Relaxed structures from a DFT study of interstitial C at the prismatic ⟨a⟩ edge dislocation in Ru (P63/mmc)

They can include metastable forms and reference structures, such as a clean host or a free molecule. Learned potentials proposed many of the starting structures, and made any amorphous part.

The defect in the dipole's cell (CRu648), relaxed in PBEsol with the first 428 atoms held:
649
Lattice="36.5623 0 0 1.2785 27.9945 0 0 0 8.4954" pbc="T T T"
Ru 33.139 1.44 0.001
Ru 16.396 1.511 0.001
Ru 13.59 1.647 0.001
Ru 35.95 1.571 0.001
Ru 2.203 1.706 0.001
Ru 5.069 1.844 0.001
Ru 10.767 1.772 0.001
Ru 7.897 1.909 0.001
Ru 17.89 3.741 0.001
Ru 31.65 3.666 0.001
Ru 34.426 3.784 0.001
Ru 0.657 3.914 0.001
Ru 15.121 3.865 0.001
Ru 12.313 3.998 0.001
Ru 3.474 4.056 0.001
Ru 9.509 4.143 0.001
Ru 6.395 4.243 0.001
Ru 22.066 5.915 0.001
Ru 24.777 5.869 0.001
Ru 27.488 5.876 0.001
Ru 30.207 5.932 0.001
Ru 19.352 6 0.001
Ru 32.933 6.026 0.001
Ru 16.627 6.112 0.001
Ru 35.669 6.143 0.001
Ru 13.882 6.231 0.001
Ru 1.887 6.271 0.001
Ru 4.671 6.44 0
Ru 8.126 6.424 0.002
Ru 11.076 6.373 0.001
Ru 23.445 8.224 0.001
Ru 26.122 8.202 0.002
Ru 28.802 8.229 0.001
Ru 20.774 8.295 0.001
Ru 31.477 8.304 0.001
Ru 18.115 8.397 0.001
Ru 34.137 8.417 0.001
Ru 15.479 8.521 0.001
Ru 36.764 8.554 0.001
Ru 2.775 8.739 0.001
Ru 12.884 8.674 0.001
Ru 5.314 8.927 0
Ru 10.343 8.872 0.001
Ru 7.816 8.973 0
Ru 24.787 10.545 0.002
Ru 27.44 10.544 0.001
Ru 22.142 10.601 0.001
Ru 30.089 10.6 0.002
Ru 19.509 10.702 0.001
Ru 32.725 10.705 0.001
Ru 16.89 10.828 0.001
Ru 35.343 10.842 0.001
Ru 1.378 11.002 0.001
Ru 14.286 10.968 0.001
Ru 11.699 11.111 0
Ru 3.963 11.15 0
Ru 9.12 11.232 0
Ru 6.54 11.268 0
Ru 20.863 13.015 0.002
Ru 31.356 13.002 0.001
Ru 18.256 13.143 0.001
Ru 33.964 13.14 0.001
Ru 15.657 13.281 0.001
Ru 36.562 13.297 0.001
Ru 2.6 13.446 0.001
Ru 13.059 13.422 0.001
Ru 10.453 13.534 0
Ru 5.211 13.555 0
Ru 7.834 13.588 0
Ru 17.01 15.596 0.001
Ru 35.2 15.591 0.001
Ru 1.245 15.732 0.001
Ru 14.404 15.726 0.001
Ru 3.868 15.844 0.001
Ru 11.784 15.834 0.001
Ru 6.508 15.903 0
Ru 9.151 15.898 0
Ru 15.769 18.034 0.001
Ru 36.43 18.025 0.001
Ru 2.503 18.141 0.001
Ru 13.133 18.141 0.001
Ru 5.159 18.216 0.001
Ru 7.822 18.243 0
Ru 10.483 18.217 0.001
Ru 1.092 20.422 0.001
Ru 14.523 20.439 0.001
Ru 3.776 20.514 0.001
Ru 11.845 20.524 0.001
Ru 6.469 20.566 0.001
Ru 9.158 20.57 0.001
Ru 2.343 22.786 0.001
Ru 13.249 22.813 0.001
Ru 5.077 22.868 0.001
Ru 7.804 22.904 0.001
Ru 10.526 22.884 0.001
Ru 37.432 25.022 0.001
Ru 3.651 25.136 0.001
Ru 14.694 25.067 0.001
Ru 6.417 25.216 0.001
Ru 9.171 25.229 0.001
Ru 11.925 25.176 0.001
Ru 35.924 27.229 0.001
Ru 16.175 27.292 0.001
Ru 2.173 27.36 0.001
Ru 13.38 27.418 0.001
Ru 4.981 27.483 0.001
Ru 10.567 27.534 0.001
Ru 7.786 27.562 0.001
Ru 14.957 0.839 2.125
Ru 34.579 0.771 2.125
Ru 0.827 0.902 2.125
Ru 3.659 1.037 2.125
Ru 12.157 0.965 2.125
Ru 6.496 1.134 2.125
Ru 9.307 1.102 2.125
Ru 16.472 3.05 2.125
Ru 33.07 2.978 2.125
Ru 35.86 3.106 2.125
Ru 2.108 3.243 2.125
Ru 13.678 3.187 2.125
Ru 10.872 3.315 2.124
Ru 4.968 3.399 2.125
Ru 7.934 3.515 2.124
Ru 23.413 5.112 2.125
Ru 26.134 5.093 2.125
Ru 28.861 5.13 2.125
Ru 20.689 5.183 2.125
Ru 31.595 5.213 2.125
Ru 17.957 5.288 2.125
Ru 34.339 5.323 2.125
Ru 0.541 5.446 2.125
Ru 15.217 5.404 2.125
Ru 12.43 5.527 2.125
Ru 3.346 5.568 2.125
Ru 6.318 5.638 2.125
Ru 9.603 5.611 2.124
Ru 24.779 7.427 2.125
Ru 27.469 7.432 2.125
Ru 22.092 7.472 2.125
Ru 30.161 7.484 2.125
Ru 19.414 7.556 2.125
Ru 32.845 7.577 2.125
Ru 16.748 7.666 2.125
Ru 35.508 7.695 2.125
Ru 1.57 7.84 2.125
Ru 14.112 7.795 2.125
Ru 4.108 8.04 2.125
Ru 6.596 8.019 2.122
Ru 11.534 7.96 2.124
Ru 9.025 8.075 2.125
Ru 23.453 9.779 2.125
Ru 26.115 9.755 2.125
Ru 28.778 9.782 2.125
Ru 20.803 9.855 2.125
Ru 31.433 9.858 2.125
Ru 18.169 9.961 2.125
Ru 34.069 9.974 2.125
Ru 15.552 10.085 2.125
Ru 36.681 10.11 2.125
Ru 12.957 10.219 2.124
Ru 2.706 10.267 2.124
Ru 5.28 10.43 2.124
Ru 10.38 10.374 2.124
Ru 7.823 10.495 2.124
Ru 22.152 12.162 2.125
Ru 30.068 12.155 2.125
Ru 19.533 12.269 2.125
Ru 32.691 12.267 2.125
Ru 16.926 12.399 2.125
Ru 35.298 12.409 2.125
Ru 14.328 12.541 2.125
Ru 1.331 12.571 2.125
Ru 3.927 12.704 2.124
Ru 11.735 12.678 2.124
Ru 6.529 12.803 2.124
Ru 9.135 12.777 2.124
Ru 18.28 14.714 2.125
Ru 33.936 14.703 2.125
Ru 15.679 14.852 2.125
Ru 36.534 14.86 2.125
Ru 2.579 14.997 2.124
Ru 13.073 14.981 2.124
Ru 5.198 15.096 2.124
Ru 7.83 15.126 2.124
Ru 10.457 15.081 2.124
Ru 1.212 17.295 2.125
Ru 14.427 17.294 2.125
Ru 3.847 17.399 2.124
Ru 11.796 17.395 2.124
Ru 6.497 17.454 2.124
Ru 9.149 17.451 2.124
Ru 36.362 19.583 2.125
Ru 2.46 19.695 2.125
Ru 13.163 19.7 2.124
Ru 5.136 19.769 2.124
Ru 7.815 19.795 2.124
Ru 10.493 19.772 2.124
Ru 1.005 21.973 2.125
Ru 14.585 21.995 2.125
Ru 3.73 22.066 2.125
Ru 6.45 22.121 2.124
Ru 9.16 22.127 2.124
Ru 11.872 22.081 2.124
Ru 2.289 24.333 2.125
Ru 5.052 24.422 2.124
Ru 10.537 24.442 2.125
Ru 13.284 24.367 2.125
Ru 7.796 24.463 2.124
Ru 14.748 26.611 2.125
Ru 37.363 26.559 2.125
Ru 3.606 26.682 2.125
Ru 11.949 26.733 2.125
Ru 6.4 26.777 2.125
Ru 9.174 26.795 2.124
Ru 33.139 1.44 4.249
Ru 16.396 1.511 4.249
Ru 13.59 1.647 4.249
Ru 35.95 1.571 4.249
Ru 2.203 1.706 4.249
Ru 5.069 1.844 4.248
Ru 10.767 1.772 4.249
Ru 7.897 1.909 4.248
Ru 17.89 3.741 4.249
Ru 31.65 3.666 4.249
Ru 34.426 3.784 4.249
Ru 0.657 3.914 4.249
Ru 15.121 3.864 4.249
Ru 12.313 3.998 4.249
Ru 3.474 4.056 4.248
Ru 9.509 4.143 4.249
Ru 6.395 4.243 4.249
Ru 22.066 5.915 4.249
Ru 24.777 5.869 4.249
Ru 27.488 5.876 4.249
Ru 30.207 5.932 4.249
Ru 19.352 6 4.249
Ru 32.933 6.026 4.249
Ru 16.627 6.112 4.249
Ru 35.669 6.143 4.249
Ru 13.882 6.231 4.248
Ru 1.887 6.271 4.248
Ru 4.671 6.439 4.248
Ru 8.126 6.424 4.25
Ru 11.076 6.373 4.249
Ru 23.445 8.224 4.249
Ru 26.122 8.202 4.249
Ru 28.802 8.229 4.249
Ru 20.774 8.295 4.249
Ru 31.477 8.304 4.249
Ru 18.115 8.397 4.249
Ru 34.137 8.417 4.249
Ru 15.479 8.521 4.249
Ru 36.764 8.554 4.249
Ru 2.775 8.739 4.248
Ru 12.884 8.674 4.248
Ru 5.314 8.927 4.248
Ru 10.343 8.872 4.249
Ru 7.816 8.973 4.247
Ru 24.787 10.545 4.249
Ru 27.44 10.544 4.249
Ru 22.142 10.601 4.249
Ru 30.089 10.6 4.249
Ru 19.509 10.702 4.249
Ru 32.725 10.705 4.249
Ru 16.89 10.828 4.249
Ru 35.343 10.842 4.249
Ru 1.378 11.002 4.248
Ru 14.286 10.968 4.249
Ru 11.699 11.111 4.248
Ru 3.963 11.15 4.248
Ru 9.12 11.232 4.248
Ru 6.54 11.268 4.248
Ru 20.863 13.015 4.249
Ru 31.356 13.002 4.249
Ru 18.256 13.143 4.249
Ru 33.964 13.14 4.249
Ru 15.657 13.281 4.249
Ru 36.562 13.297 4.249
Ru 2.6 13.446 4.248
Ru 13.059 13.422 4.248
Ru 10.453 13.534 4.248
Ru 5.211 13.555 4.248
Ru 7.834 13.588 4.248
Ru 17.01 15.596 4.249
Ru 35.2 15.591 4.249
Ru 1.245 15.732 4.248
Ru 14.404 15.726 4.248
Ru 3.868 15.844 4.248
Ru 11.784 15.834 4.248
Ru 6.508 15.903 4.248
Ru 9.151 15.898 4.248
Ru 15.769 18.034 4.249
Ru 36.43 18.025 4.249
Ru 2.503 18.141 4.248
Ru 13.133 18.141 4.248
Ru 5.159 18.216 4.248
Ru 7.822 18.243 4.248
Ru 10.483 18.217 4.248
Ru 1.092 20.422 4.249
Ru 14.523 20.439 4.248
Ru 3.776 20.514 4.248
Ru 11.845 20.524 4.248
Ru 6.469 20.566 4.248
Ru 9.158 20.57 4.248
Ru 2.343 22.786 4.249
Ru 13.249 22.813 4.248
Ru 5.077 22.868 4.248
Ru 7.804 22.904 4.248
Ru 10.526 22.884 4.248
Ru 37.432 25.022 4.249
Ru 3.651 25.136 4.249
Ru 14.694 25.067 4.249
Ru 6.417 25.216 4.248
Ru 9.171 25.229 4.248
Ru 11.925 25.176 4.248
Ru 35.924 27.229 4.249
Ru 16.175 27.292 4.249
Ru 2.173 27.36 4.249
Ru 13.38 27.418 4.249
Ru 4.981 27.483 4.249
Ru 10.567 27.534 4.248
Ru 7.786 27.562 4.248
Ru 14.957 0.839 6.372
Ru 34.579 0.771 6.373
Ru 0.827 0.902 6.372
Ru 3.659 1.037 6.372
Ru 12.157 0.965 6.373
Ru 6.496 1.134 6.372
Ru 9.307 1.102 6.372
Ru 16.472 3.05 6.373
Ru 33.07 2.978 6.373
Ru 35.86 3.106 6.372
Ru 2.108 3.243 6.372
Ru 13.678 3.187 6.373
Ru 10.872 3.315 6.372
Ru 4.968 3.399 6.372
Ru 7.934 3.515 6.372
Ru 23.413 5.112 6.373
Ru 26.134 5.093 6.373
Ru 28.861 5.13 6.373
Ru 20.689 5.183 6.373
Ru 31.595 5.213 6.373
Ru 17.957 5.288 6.373
Ru 34.339 5.323 6.372
Ru 0.541 5.446 6.372
Ru 15.217 5.404 6.373
Ru 12.43 5.527 6.373
Ru 3.346 5.568 6.373
Ru 6.318 5.638 6.373
Ru 9.602 5.611 6.372
Ru 24.779 7.427 6.373
Ru 27.469 7.432 6.373
Ru 22.092 7.472 6.373
Ru 30.161 7.484 6.373
Ru 19.414 7.556 6.373
Ru 32.845 7.577 6.372
Ru 16.748 7.666 6.373
Ru 35.508 7.695 6.373
Ru 1.57 7.84 6.373
Ru 14.112 7.795 6.372
Ru 4.108 8.04 6.372
Ru 6.596 8.019 6.37
Ru 11.534 7.96 6.372
Ru 9.025 8.075 6.372
Ru 23.453 9.779 6.373
Ru 26.115 9.755 6.373
Ru 28.778 9.782 6.373
Ru 20.803 9.855 6.373
Ru 31.433 9.858 6.373
Ru 18.169 9.961 6.373
Ru 34.069 9.974 6.373
Ru 15.552 10.085 6.372
Ru 36.681 10.11 6.372
Ru 12.957 10.219 6.372
Ru 2.706 10.267 6.372
Ru 5.28 10.43 6.371
Ru 10.38 10.374 6.372
Ru 7.823 10.495 6.371
Ru 22.152 12.162 6.373
Ru 30.068 12.155 6.373
Ru 19.533 12.269 6.373
Ru 32.691 12.267 6.373
Ru 16.926 12.399 6.372
Ru 35.298 12.409 6.372
Ru 14.328 12.541 6.372
Ru 1.331 12.571 6.372
Ru 3.927 12.704 6.372
Ru 11.735 12.678 6.372
Ru 6.529 12.803 6.371
Ru 9.135 12.777 6.371
Ru 18.28 14.714 6.372
Ru 33.936 14.703 6.373
Ru 15.679 14.852 6.372
Ru 36.534 14.86 6.372
Ru 2.579 14.997 6.372
Ru 13.073 14.981 6.372
Ru 5.198 15.096 6.371
Ru 7.83 15.126 6.372
Ru 10.457 15.081 6.371
Ru 1.212 17.295 6.372
Ru 14.427 17.294 6.372
Ru 3.847 17.399 6.372
Ru 11.796 17.395 6.372
Ru 6.497 17.454 6.372
Ru 9.149 17.451 6.372
Ru 36.362 19.583 6.372
Ru 2.46 19.695 6.372
Ru 13.163 19.7 6.372
Ru 5.136 19.769 6.372
Ru 7.815 19.795 6.372
Ru 10.493 19.772 6.372
Ru 1.005 21.973 6.372
Ru 14.585 21.995 6.372
Ru 3.73 22.066 6.372
Ru 6.45 22.121 6.372
Ru 9.16 22.127 6.372
Ru 11.872 22.081 6.372
Ru 2.289 24.333 6.372
Ru 5.052 24.422 6.372
Ru 10.537 24.442 6.372
Ru 13.284 24.367 6.372
Ru 7.796 24.463 6.372
Ru 14.748 26.611 6.372
Ru 37.363 26.559 6.372
Ru 3.606 26.682 6.372
Ru 11.949 26.733 6.372
Ru 6.4 26.777 6.372
Ru 9.174 26.795 6.372
Ru 21.997 1.244 0.001
Ru 24.77 1.181 0.002
Ru 27.542 1.212 0.001
Ru 30.347 1.328 0.001
Ru 19.19 1.384 0.001
Ru 23.404 3.544 0.001
Ru 26.14 3.526 0.002
Ru 20.66 3.622 0.001
Ru 28.884 3.574 0.001
Ru 23.478 12.914 0.002
Ru 26.107 12.873 0.001
Ru 28.738 12.907 0.002
Ru 24.794 15.214 0.002
Ru 27.408 15.205 0.002
Ru 22.198 15.316 0.001
Ru 30.009 15.298 0.002
Ru 32.601 15.435 0.001
Ru 19.607 15.451 0.001
Ru 26.097 17.499 0.002
Ru 23.544 17.627 0.001
Ru 28.649 17.601 0.002
Ru 31.228 17.738 0.002
Ru 20.966 17.762 0.001
Ru 18.377 17.903 0.001
Ru 33.816 17.886 0.001
Ru 24.894 19.884 0.001
Ru 27.303 19.869 0.002
Ru 29.801 20.014 0.001
Ru 22.385 20.053 0.001
Ru 19.803 20.201 0.001
Ru 32.372 20.171 0.001
Ru 17.176 20.327 0.001
Ru 34.996 20.303 0.001
Ru 24.096 22.309 0.001
C 26.051 22.316 0.002
Ru 28.001 22.282 0.001
Ru 30.749 22.428 0.001
Ru 21.378 22.46 0.001
Ru 18.688 22.589 0.001
Ru 33.448 22.555 0.001
Ru 15.965 22.71 0.001
Ru 36.18 22.677 0.001
Ru 26.046 24.402 0.002
Ru 29.096 24.636 0.001
Ru 23.01 24.673 0.002
Ru 20.238 24.82 0.001
Ru 31.873 24.778 0.001
Ru 17.449 24.948 0.001
Ru 34.671 24.901 0.001
Ru 24.65 26.83 0.002
Ru 27.448 26.812 0.002
Ru 21.78 27.025 0.001
Ru 30.314 26.982 0.001
Ru 33.13 27.107 0.001
Ru 18.972 27.161 0.001
Ru 26.019 21.617 1.936
Ru 23.384 0.427 2.122
Ru 26.153 0.41 2.122
Ru 28.975 0.527 2.126
Ru 20.56 0.571 2.125
Ru 31.773 0.646 2.125
Ru 17.764 0.705 2.125
Ru 22.021 2.806 2.126
Ru 24.77 2.753 2.125
Ru 27.518 2.774 2.126
Ru 19.249 2.925 2.125
Ru 30.289 2.868 2.125
Ru 24.786 12.099 2.125
Ru 27.43 12.098 2.125
Ru 26.101 14.413 2.123
Ru 28.725 14.45 2.125
Ru 23.48 14.459 2.125
Ru 20.875 14.571 2.126
Ru 31.335 14.558 2.126
Ru 27.388 16.744 2.127
Ru 24.805 16.759 2.126
Ru 22.23 16.885 2.123
Ru 29.966 16.862 2.122
Ru 19.64 17.018 2.124
Ru 32.557 16.998 2.124
Ru 17.041 17.163 2.125
Ru 35.156 17.156 2.125
Ru 26.097 19.034 2.15
Ru 23.575 19.129 2.134
Ru 28.613 19.093 2.136
Ru 21.033 19.316 2.12
Ru 31.152 19.282 2.12
Ru 33.735 19.445 2.124
Ru 18.443 19.469 2.124
Ru 15.817 19.595 2.124
Ru 22.707 21.586 2.136
Ru 29.425 21.552 2.138
Ru 32.125 21.73 2.132
Ru 20.01 21.76 2.132
Ru 17.285 21.881 2.126
Ru 34.861 21.854 2.126
Ru 21.593 23.996 2.126
Ru 30.518 23.958 2.128
Ru 18.796 24.135 2.126
Ru 33.322 24.095 2.126
Ru 36.088 24.216 2.125
Ru 16.04 24.255 2.125
Ru 26.052 26.008 2.134
Ru 23.173 26.195 2.126
Ru 28.917 26.161 2.127
Ru 31.765 26.306 2.126
Ru 20.335 26.351 2.125
Ru 34.567 26.435 2.125
Ru 17.537 26.487 2.125
Ru 24.362 23.812 2.162
Ru 27.731 23.778 2.157
Ru 22.001 1.241 4.249
Ru 24.77 1.179 4.249
Ru 27.538 1.209 4.249
Ru 30.346 1.327 4.249
Ru 19.191 1.383 4.249
Ru 23.404 3.544 4.249
Ru 26.14 3.526 4.249
Ru 20.66 3.622 4.249
Ru 28.884 3.574 4.249
Ru 23.478 12.913 4.249
Ru 26.107 12.873 4.249
Ru 28.738 12.907 4.249
Ru 24.797 15.215 4.249
Ru 27.405 15.204 4.249
Ru 22.198 15.32 4.249
Ru 30.008 15.303 4.249
Ru 19.607 15.449 4.249
Ru 32.603 15.433 4.249
Ru 26.1 17.5 4.249
Ru 23.544 17.613 4.249
Ru 28.651 17.583 4.249
Ru 31.229 17.74 4.249
Ru 20.965 17.767 4.249
Ru 18.376 17.905 4.249
Ru 33.817 17.886 4.249
Ru 22.362 20.013 4.249
Ru 24.88 19.966 4.247
Ru 29.829 19.968 4.248
Ru 19.804 20.192 4.249
Ru 32.372 20.162 4.249
Ru 17.177 20.327 4.249
Ru 34.996 20.303 4.249
Ru 27.8 22.298 4.248
Ru 30.683 22.431 4.249
Ru 21.441 22.463 4.249
Ru 18.696 22.59 4.248
Ru 33.44 22.557 4.249
Ru 15.968 22.709 4.249
Ru 36.178 22.677 4.249
Ru 26.052 24.381 4.25
Ru 29.065 24.627 4.249
Ru 23.031 24.666 4.249
Ru 20.243 24.813 4.249
Ru 31.868 24.77 4.249
Ru 17.453 24.948 4.249
Ru 34.667 24.901 4.249
Ru 24.652 26.846 4.249
Ru 27.445 26.83 4.249
Ru 21.786 27.018 4.249
Ru 30.309 26.975 4.249
Ru 33.131 27.106 4.249
Ru 18.972 27.16 4.249
Ru 27.318 19.971 4.251
Ru 24.287 22.302 4.25
Ru 26.097 19.034 6.349
Ru 24.361 23.812 6.335
Ru 27.731 23.778 6.341
Ru 23.384 0.427 6.377
Ru 26.152 0.41 6.377
Ru 28.975 0.527 6.373
Ru 20.56 0.571 6.373
Ru 31.773 0.646 6.372
Ru 17.764 0.705 6.372
Ru 22.021 2.806 6.373
Ru 24.77 2.753 6.373
Ru 27.518 2.774 6.373
Ru 19.25 2.925 6.372
Ru 30.289 2.868 6.372
Ru 24.786 12.099 6.373
Ru 27.43 12.098 6.373
Ru 26.101 14.413 6.375
Ru 28.725 14.45 6.373
Ru 23.48 14.459 6.373
Ru 20.875 14.571 6.372
Ru 31.335 14.558 6.372
Ru 27.388 16.744 6.372
Ru 24.805 16.758 6.371
Ru 22.23 16.885 6.375
Ru 29.966 16.862 6.376
Ru 19.64 17.018 6.373
Ru 32.557 16.998 6.374
Ru 17.041 17.163 6.373
Ru 35.156 17.156 6.373
Ru 23.575 19.129 6.363
Ru 28.613 19.093 6.362
Ru 21.033 19.316 6.378
Ru 31.152 19.282 6.378
Ru 33.735 19.445 6.374
Ru 18.443 19.469 6.374
Ru 15.816 19.595 6.373
Ru 22.707 21.586 6.36
Ru 29.426 21.551 6.36
Ru 32.125 21.73 6.366
Ru 20.01 21.761 6.366
Ru 17.285 21.881 6.372
Ru 34.862 21.854 6.372
Ru 21.593 23.996 6.371
Ru 30.518 23.958 6.371
Ru 18.796 24.135 6.372
Ru 33.322 24.095 6.372
Ru 36.088 24.215 6.372
Ru 16.04 24.255 6.372
Ru 26.051 26.008 6.365
Ru 23.173 26.195 6.371
Ru 28.917 26.161 6.371
Ru 31.765 26.306 6.372
Ru 20.335 26.351 6.372
Ru 34.567 26.435 6.373
Ru 17.537 26.487 6.373
Ru 26.018 21.618 6.561

The defect in the perfect supercell (CRu256), relaxed in PBEsol with the first 40 atoms held:
257
Lattice="21.528 0 0 10.764 18.6438 0 0 0 8.4954" pbc="T T T"
Ru 13.453 1.553 0
Ru 13.453 6.214 0
Ru 9.417 8.544 0
Ru 17.49 8.544 0
Ru 21.526 10.874 0
Ru 24.217 10.874 0
Ru 26.908 10.874 0
Ru 22.872 13.205 0
Ru 25.563 13.205 0
Ru 24.217 15.535 0
Ru 13.457 3.108 2.124
Ru 12.111 5.439 2.124
Ru 14.802 5.439 2.124
Ru 10.766 7.769 2.124
Ru 13.457 7.769 2.124
Ru 16.148 7.769 2.124
Ru 6.729 10.1 2.124
Ru 20.184 10.1 2.124
Ru 24.221 12.43 2.124
Ru 24.221 17.091 2.124
Ru 13.453 1.553 4.248
Ru 13.453 6.214 4.248
Ru 9.417 8.544 4.248
Ru 17.49 8.544 4.248
Ru 21.526 10.874 4.248
Ru 24.217 10.874 4.248
Ru 26.908 10.874 4.248
Ru 22.872 13.205 4.248
Ru 25.563 13.205 4.248
Ru 24.217 15.535 4.248
Ru 13.457 3.108 6.372
Ru 12.111 5.439 6.372
Ru 14.802 5.439 6.372
Ru 10.766 7.769 6.372
Ru 13.457 7.769 6.372
Ru 16.148 7.769 6.372
Ru 6.729 10.1 6.372
Ru 20.184 10.1 6.372
Ru 24.221 12.43 6.372
Ru 24.221 17.091 6.372
Ru 2.69 1.568 0.017
Ru 5.402 1.565 0.026
Ru 8.08 1.554 0
Ru 10.767 1.554 0.001
Ru 16.139 1.554 0.002
Ru 18.826 1.554 0.001
Ru 21.504 1.566 0.027
Ru 4.041 3.896 0.002
Ru 6.731 3.89 0
Ru 9.421 3.885 0
Ru 12.109 3.884 0
Ru 14.797 3.884 0.001
Ru 17.486 3.886 0.001
Ru 20.175 3.89 0.001
Ru 22.865 3.896 0.003
Ru 8.074 6.217 0.001
Ru 10.763 6.214 0
Ru 16.143 6.214 0
Ru 18.831 6.217 0.001
Ru 21.523 6.22 -0.001
Ru 24.217 6.219 0
Ru 6.727 8.546 0
Ru 12.108 8.542 0.001
Ru 14.798 8.542 0.001
Ru 20.18 8.546 0
Ru 22.871 8.546 0
Ru 25.563 8.546 0
Ru 8.07 10.873 0.001
Ru 10.76 10.869 0.002
Ru 13.454 10.869 0.001
Ru 16.145 10.869 0.001
Ru 18.836 10.873 0.001
Ru 9.413 13.199 0
Ru 12.104 13.196 0.002
Ru 14.802 13.195 0.001
Ru 17.494 13.199 0
Ru 20.183 13.203 0
Ru 28.251 13.203 0.001
Ru 10.755 15.523 0.003
Ru 13.454 15.508 0.028
Ru 16.153 15.523 0.004
Ru 18.84 15.532 0
Ru 21.529 15.534 0
Ru 26.906 15.534 0.001
Ru 29.594 15.532 0
Ru 12.095 17.858 0.018
Ru 14.813 17.859 0.018
Ru 17.504 17.864 0.002
Ru 22.874 17.866 0
Ru 25.561 17.866 0.001
Ru 28.247 17.866 0
Ru 30.931 17.865 0.003
Ru 1.334 0.785 2.107
Ru 4.052 0.785 2.107
Ru 6.744 0.778 2.122
Ru 9.428 0.778 2.125
Ru 12.113 0.778 2.124
Ru 14.8 0.778 2.124
Ru 17.487 0.778 2.126
Ru 20.171 0.779 2.123
Ru 2.693 3.134 2.097
Ru 5.392 3.12 2.122
Ru 8.08 3.111 2.124
Ru 10.768 3.109 2.124
Ru 16.145 3.109 2.124
Ru 18.834 3.111 2.125
Ru 21.522 3.12 2.121
Ru 4.042 5.447 2.123
Ru 6.733 5.445 2.125
Ru 9.422 5.44 2.124
Ru 17.491 5.441 2.125
Ru 20.18 5.445 2.125
Ru 22.872 5.448 2.124
Ru 5.386 7.774 2.123
Ru 8.076 7.771 2.124
Ru 18.838 7.771 2.124
Ru 21.529 7.774 2.124
Ru 24.22 7.774 2.124
Ru 9.42 10.098 2.124
Ru 12.111 10.097 2.125
Ru 14.803 10.097 2.125
Ru 17.494 10.098 2.124
Ru 22.876 10.101 2.124
Ru 25.566 10.101 2.124
Ru 8.072 12.427 2.124
Ru 10.763 12.424 2.126
Ru 13.457 12.424 2.125
Ru 16.151 12.423 2.125
Ru 18.843 12.427 2.124
Ru 21.532 12.43 2.124
Ru 26.911 12.429 2.124
Ru 12.106 14.748 2.123
Ru 14.809 14.747 2.122
Ru 9.415 14.753 2.125
Ru 17.5 14.753 2.124
Ru 20.189 14.758 2.124
Ru 22.877 14.76 2.124
Ru 25.565 14.76 2.124
Ru 28.254 14.758 2.125
Ru 10.745 17.078 2.098
Ru 13.457 17.075 2.107
Ru 16.171 17.078 2.097
Ru 18.849 17.09 2.124
Ru 21.536 17.09 2.123
Ru 26.907 17.09 2.124
Ru 29.594 17.09 2.125
Ru 5.415 1.572 4.232
Ru 8.081 1.552 4.248
Ru 10.767 1.554 4.247
Ru 16.139 1.554 4.248
Ru 18.826 1.553 4.249
Ru 21.492 1.574 4.233
Ru 2.689 1.651 4.203
Ru 4.032 3.89 4.246
Ru 6.73 3.891 4.248
Ru 9.419 3.885 4.248
Ru 12.109 3.884 4.248
Ru 14.797 3.884 4.248
Ru 17.486 3.885 4.249
Ru 20.175 3.891 4.249
Ru 22.874 3.89 4.246
Ru 5.385 6.223 4.247
Ru 8.075 6.217 4.247
Ru 10.763 6.214 4.248
Ru 16.142 6.214 4.248
Ru 18.832 6.218 4.248
Ru 21.521 6.222 4.248
Ru 24.217 6.221 4.246
Ru 6.726 8.545 4.247
Ru 12.108 8.542 4.248
Ru 14.798 8.542 4.248
Ru 20.18 8.546 4.247
Ru 22.871 8.547 4.248
Ru 25.563 8.547 4.247
Ru 8.07 10.873 4.248
Ru 10.761 10.869 4.248
Ru 13.453 10.87 4.249
Ru 16.146 10.869 4.248
Ru 18.836 10.873 4.247
Ru 9.411 13.195 4.249
Ru 12.104 13.196 4.249
Ru 14.803 13.195 4.249
Ru 17.495 13.195 4.248
Ru 20.183 13.202 4.248
Ru 28.252 13.203 4.248
Ru 10.756 15.534 4.248
Ru 13.455 15.494 4.233
Ru 16.152 15.533 4.247
Ru 18.842 15.531 4.247
Ru 21.529 15.534 4.248
Ru 26.906 15.534 4.248
Ru 29.593 15.531 4.248
Ru 12.024 17.816 4.208
Ru 14.884 17.816 4.204
Ru 17.495 17.859 4.247
Ru 20.192 17.865 4.248
Ru 22.873 17.866 4.247
Ru 25.561 17.866 4.248
Ru 28.243 17.866 4.249
Ru 30.941 17.86 4.248
C 2.691 -0.001 5.31
Ru 1.262 0.828 6.415
Ru 4.123 0.827 6.412
Ru 6.734 0.783 6.372
Ru 9.431 0.778 6.371
Ru 12.113 0.778 6.372
Ru 14.801 0.778 6.373
Ru 17.483 0.779 6.373
Ru 20.18 0.784 6.374
Ru 2.692 3.149 6.386
Ru 5.391 3.11 6.372
Ru 8.081 3.112 6.372
Ru 10.768 3.109 6.372
Ru 16.145 3.11 6.372
Ru 18.832 3.112 6.373
Ru 21.523 3.111 6.373
Ru 4.042 5.447 6.371
Ru 6.735 5.448 6.371
Ru 9.422 5.44 6.372
Ru 17.491 5.441 6.372
Ru 20.179 5.448 6.372
Ru 22.871 5.448 6.371
Ru 5.386 7.775 6.372
Ru 8.076 7.77 6.372
Ru 18.838 7.771 6.373
Ru 21.528 7.774 6.372
Ru 24.221 7.773 6.371
Ru 9.42 10.098 6.373
Ru 12.111 10.097 6.373
Ru 14.803 10.097 6.372
Ru 17.494 10.098 6.373
Ru 22.876 10.101 6.372
Ru 25.566 10.101 6.372
Ru 8.071 12.426 6.373
Ru 10.761 12.42 6.373
Ru 13.457 12.422 6.374
Ru 16.154 12.421 6.372
Ru 18.843 12.426 6.372
Ru 21.532 12.43 6.372
Ru 26.911 12.43 6.372
Ru 9.416 14.752 6.373
Ru 12.115 14.753 6.374
Ru 14.801 14.752 6.374
Ru 17.499 14.752 6.371
Ru 20.188 14.759 6.371
Ru 22.877 14.759 6.372
Ru 25.566 14.76 6.372
Ru 28.255 14.759 6.372
Ru 13.458 16.992 6.416
Ru 10.732 17.071 6.388
Ru 16.183 17.07 6.387
Ru 18.848 17.09 6.371
Ru 21.536 17.09 6.372
Ru 26.907 17.09 6.373
Ru 29.594 17.091 6.373
Ru 5.383 6.219 8.494
Ru 20.188 17.865 8.494
